Relaxed surfaces of Pb2Te3 (C2/c)

Miller indices refer to the conventional cell with roughly a = 11.2 Å, b = 6.8 Å, c = 9.8 Å, beta = 107.9°. A slab's termination, or an adsorbate's site, needn't be the most stable one. Unless it was free, the lattice is the bulk crystal's, which may come from another functional.

A (023) slab (20 Pb and 30 Te atoms), relaxed in r2SCAN+rVV10 with the first 20 atoms held:
50
Lattice="10.851 0 0 2.4425 13.7828 0 0 0 26.0105" pbc="T T F"
Te 4.376 12.448 10.732
Te 9.868 3.456 10.958
Pb 5.46 9.226 11.29
Te 8.614 0.009 11.761
Pb 3.359 5.073 11.797
Pb 1.526 1.591 11.938
Te 7.122 6.655 11.974
Pb 12.718 11.22 12.445
Te 5.868 3.208 12.777
Te 2.951 7.999 13.003
Te 9.802 9.835 13.007
Te 4.443 0.843 13.233
Pb 10.886 6.614 13.565
Te 5.631 11.179 14.036
Pb 8.784 2.461 14.072
Te 1.697 4.042 14.25
Pb 9.394 12.761 14.214
Pb 7.293 8.608 14.72
Te 0.442 0.595 15.053
Te 8.377 5.386 15.279
Te 8.398 5.444 7.456
Pb 2.803 9.755 7.574
Te 7.198 1.332 8.045
Pb 9.83 2.838 7.993
Te 5.465 8.442 8.263
Te 3.087 12.755 8.305
Te 4.15 6.037 8.687
Pb 10.799 12.444 9.136
Pb 6.584 4.293 9.515
Te 3.07 2.724 9.58
Pb 8.963 7.571 9.669
Te 12.261 9.183 10.07
Pb 4.828 0.33 10.179
Te 11.332 5.769 10.435
Te 8.273 10.755 10.835
Te 4.48 7.079 15.176
Te 12.272 12.065 15.575
Pb 5.483 3.721 15.832
Te 11.343 8.651 15.94
Pb 3.79 10.263 16.342
Te 7.24 1.327 16.431
Pb 6.169 13.541 16.496
Pb 1.954 5.39 16.874
Te 8.603 11.797 17.323
Te 9.666 5.079 17.706
Te 7.288 9.392 17.747
Pb 0.48 1.213 18.017
Te 3.112 2.719 17.965
Pb 9.95 8.079 18.436
Te 4.355 12.39 18.554

A (111) slab (12 Pb and 18 Te atoms), relaxed in r2SCAN+rVV10 with the first 10 atoms held:
30
Lattice="6.4373 0 0 1.2153 11.7205 0 0 0 27.5743" pbc="T T F"
Pb 5.427 9.267 11.72
Pb 1.411 0.495 11.829
Te 4.629 0.63 12.429
Te 2.741 9.462 13.329
Te 4.116 5.375 13.785
Te 6.438 6.936 13.79
Te 1.376 2.849 14.245
Te 5.925 11.682 15.145
Pb 1.491 0.096 15.746
Pb 5.127 3.044 15.854
Pb 1.119 1.056 7.359
Pb 4.969 4.348 7.55
Te 1.915 3.935 8.066
Te 5.099 1.619 8.879
Te 1.266 9.063 9.161
Te 3.544 10.675 9.212
Te 5.114 6.406 9.751
Te 2.036 3.628 10.843
Pb 2.264 6.917 11.21
Pb 5.33 3.781 11.375
Pb 5.224 8.53 16.199
Pb 1.854 5.394 16.364
Te 2.081 8.683 16.731
Te 5.44 5.905 17.824
Te 0.574 1.636 18.362
Te 2.851 3.248 18.413
Te 5.456 10.693 18.695
Te 2.202 8.376 19.508
Pb 5.585 7.964 20.024
Pb 2.998 11.255 20.216

A (110) slab (32 Pb and 48 Te atoms), relaxed in r2SCAN+rVV10 with the first 28 atoms held:
80
Lattice="9.5306 0 0 3.3962 12.4187 0 0 0 37.4212" pbc="T T F"
Pb 0.749 2.102 15.002
Pb 2.447 8.312 15.002
Pb 8.782 5.63 15.907
Pb 10.48 11.84 15.907
Te 2.383 4.44 16.308
Te 4.081 10.65 16.308
Te 4.267 0.624 16.802
Te 5.965 6.833 16.802
Pb 5.514 3.62 17.259
Pb 7.212 9.829 17.259
Te 9.033 1.395 17.949
Te 10.731 7.605 17.949
Te 8.331 3.994 18.711
Te 10.029 10.204 18.711
Pb 2.318 1.77 19.401
Pb 4.017 7.979 19.401
Te 3.565 4.766 19.858
Te 5.263 10.975 19.858
Te 5.45 0.949 20.351
Te 7.148 7.159 20.351
Pb 10.279 5.969 20.752
Pb 11.977 12.178 20.752
Pb 7.084 3.287 21.658
Pb 8.782 9.497 21.658
Te 0.685 2.097 22.059
Te 2.383 8.307 22.059
Te 4.267 4.49 22.552
Te 5.965 10.7 22.552
Te 2.866 8.841 7.165
Pb 4.347 0.798 8.018
Pb 5.084 7.033 8.026
Te 5.674 3.491 8.544
Te 6.777 9.561 8.599
Te 9.295 5.575 8.687
Te 10.288 11.94 8.941
Pb 4.048 10.911 9.093
Pb 2.458 4.229 9.587
Pb 10.722 8.116 9.641
Pb 8.678 1.792 10.129
Te 2.718 0.913 10.542
Te 3.866 6.748 10.79
Pb 7.465 6.16 11.046
Te 7.734 9.349 11.194
Te 6.22 3.159 11.272
Pb 8.995 12.267 11.683
Te 3.148 9.846 11.892
Te 1.114 3.793 12.284
Te 8.664 0.081 12.755
Te 9.873 6.384 12.941
Pb 5.771 10.271 13.62
Pb 4.016 4.145 13.675
Te 3.549 0.951 14.113
Te 5.319 7.109 14.099
Te 8.897 9.523 14.588
Te 7.136 3.231 14.664
Pb 3.838 1.285 22.984
Pb 5.541 7.53 22.982
Te 8.997 5.252 23.613
Te 10.855 11.323 23.577
Te 6.731 1.496 24.36
Te 8.329 7.839 24.45
Pb 2.293 5.598 25.072
Pb 4.095 11.784 25.18
Te 3.522 8.501 25.743
Te 1.703 2.397 25.762
Te 5.184 4.527 26.136
Te 7.033 11.018 26.297
Pb 8.333 3.547 26.443
Pb 10.237 9.828 26.506
Pb 5.109 1.498 27.196
Pb 7.125 6.901 27.561
Te 12.067 11.956 27.838
Te 10.398 5.593 27.925
Te 4.387 8.185 28.366
Te 2.299 2.124 28.477
Pb 5.378 11.343 28.782
Pb 4.02 5.035 28.889
Te 9.718 8.04 28.982
Te 7.463 2.438 29.199
Te 6.858 5.036 30.089

A (311) slab (16 Pb and 24 Te atoms), relaxed in r2SCAN+rVV10 with the first 16 atoms held:
40
Lattice="11.7247 0 0 4.7624 10.778 0 0 0 26.3935" pbc="T T F"
Pb 2.19 4.298 11.105
Te 7.676 3.907 11.396
Pb 5.232 9.874 11.394
Te 5.17 3.055 12.304
Pb 12.377 7.867 12.306
Pb 10.656 2.665 12.596
Te 1.818 1.48 12.923
Te 9.398 8.967 13.114
Te 14.354 10.514 13.28
Te 5.446 7.223 13.47
Pb 8.333 6.038 13.798
Pb 6.612 0.836 14.087
Te 13.819 5.648 14.089
Te 11.313 4.796 14.997
Pb 6.795 9.607 14.999
Pb 5.074 4.405 15.289
Te 14.232 7.739 7.94
Pb 9.086 0.038 7.994
Te 5.077 3.336 7.996
Te 2.28 2.74 8.391
Pb 11.087 7.997 8.776
Pb 6.238 5.761 9.388
Te 11.219 1.389 9.561
Pb 4.292 1.081 10.064
Te 3.589 7.15 10.446
Te 12.082 10.4 10.358
Te 8.205 8.592 10.583
Te 11.101 5.641 10.665
Te 7.888 3.062 15.728
Te 10.784 0.111 15.81
Te 3.676 1.553 15.948
Te 11.67 9.081 16.035
Pb 14.697 7.622 16.329
Te 7.77 7.314 16.832
Pb 12.751 2.942 17.006
Pb 7.902 0.706 17.618
Te 4.984 5.962 18.002
Te 13.912 5.367 18.398
Pb 9.903 8.665 18.4
Te 4.757 0.964 18.453

A (31-1) slab (16 Pb and 24 Te atoms), relaxed in r2SCAN+rVV10 with the first 18 atoms held:
40
Lattice="9.9952 0 0 -4.9286 10.6385 0 0 0 26.1686" pbc="T T F"
Te -0.891 7.742 11.159
Pb 2.072 9.352 11.255
Te 8.975 1.217 11.372
Pb 5.911 6.673 11.369
Pb -0.719 4.641 11.599
Te -3.784 10.097 11.596
Pb 3.119 1.962 11.713
Te 6.083 3.572 11.809
Te 2.956 6.478 12.558
Te -0.167 10.493 13.611
Te 1.635 2.761 14.36
Pb 4.599 4.371 14.455
Pb 8.438 1.692 14.57
Te 6.573 6.874 14.572
Te -1.257 5.116 14.797
Pb -3.121 10.298 14.799
Pb 0.717 7.62 14.914
Te 3.681 9.229 15.009
Te -0.273 9.89 7.173
Te 1.493 2.121 8.174
Te 6.384 6.263 8.216
Pb 8.542 1.154 8.299
Te -1.385 4.549 8.431
Pb 0.612 7.178 8.532
Pb -3.125 9.775 8.532
Te 3.615 8.619 8.69
Pb 4.714 3.773 8.884
Te 5.364 0.688 9.409
Te 2.199 4.8 10.424
Te 5.519 1.533 15.745
Te 2.354 5.645 16.76
Pb 3.004 2.56 17.284
Te -0.825 8.352 17.478
Pb 5.914 7.196 17.636
Pb 2.177 9.794 17.637
Te 9.103 1.784 17.738
Pb -0.824 5.179 17.87
Te 1.334 0.07 17.953
Te 6.225 4.212 17.995
Te 3.063 7.081 18.996

A (42-1) slab (24 Pb and 36 Te atoms), relaxed in r2SCAN+rVV10 with the first 23 atoms held:
60
Lattice="9.9952 0 0 2.5398 15.9442 0 0 0 27.5302" pbc="T T F"
Te 2.36 3.689 11.481
Te 3.81 14.127 11.563
Te 11.64 15.894 11.696
Te 10.55 10.388 11.779
Pb 3.244 0.612 12.18
Te 6.208 2.169 12.597
Pb 9.401 3.259 12.606
Pb 6.036 5.296 12.789
Te 9.229 6.385 12.798
Pb 2.197 7.943 13.215
Te 7.427 14.11 13.616
Te 6.336 8.604 13.699
Te 4.171 10.372 13.832
Te 3.081 4.866 13.914
Pb 8.311 11.034 14.316
Te 11.274 12.591 14.733
Pb 4.472 13.681 14.741
Te 1.76 0.863 14.933
Pb 11.102 15.718 14.924
Pb 4.724 2.42 15.35
Te 8.863 3.082 15.834
Te 9.953 8.588 15.751
Te 8.148 15.288 16.05
Te 7.583 14.785 6.926
Te 6.372 9.533 7.131
Te 4.142 11.174 7.261
Pb 8.382 11.847 7.976
Te 11.448 13.168 8.469
Pb 5.005 14.033 8.528
Pb 8.952 0.358 8.661
Te 1.95 1.491 9.004
Te 9.814 9.215 9.374
Te 8.344 15.768 9.382
Te 8.624 3.794 9.515
Pb 4.779 2.804 9.651
Te 6.428 5.572 9.679
Pb 10.722 6.193 10.118
Pb 6.779 8.893 10.114
Pb 3.388 10.931 10.235
Te 3.586 7.737 10.502
Te 6.687 12.126 10.577
Pb 9.772 13.432 11.055
Te 6.645 4.804 16.141
Pb 10.868 5.589 16.282
Pb 7.049 8.208 16.758
Pb 3.681 10.233 16.912
Te 3.772 7.03 17.094
Te 6.881 11.272 17.066
Pb 9.841 12.696 17.421
Te 2.464 2.657 17.691
Te 4.09 13.573 17.951
Te 11.822 15.202 18.05
Te 10.743 9.73 18.154
Pb 6.27 15.914 18.462
Pb 9.444 2.521 18.817
Te 6.475 1.558 19.048
Te 9.472 5.756 19.011
Pb 6.087 4.481 19.196
Pb 2.204 6.824 19.701
Te 3.192 3.919 20.103
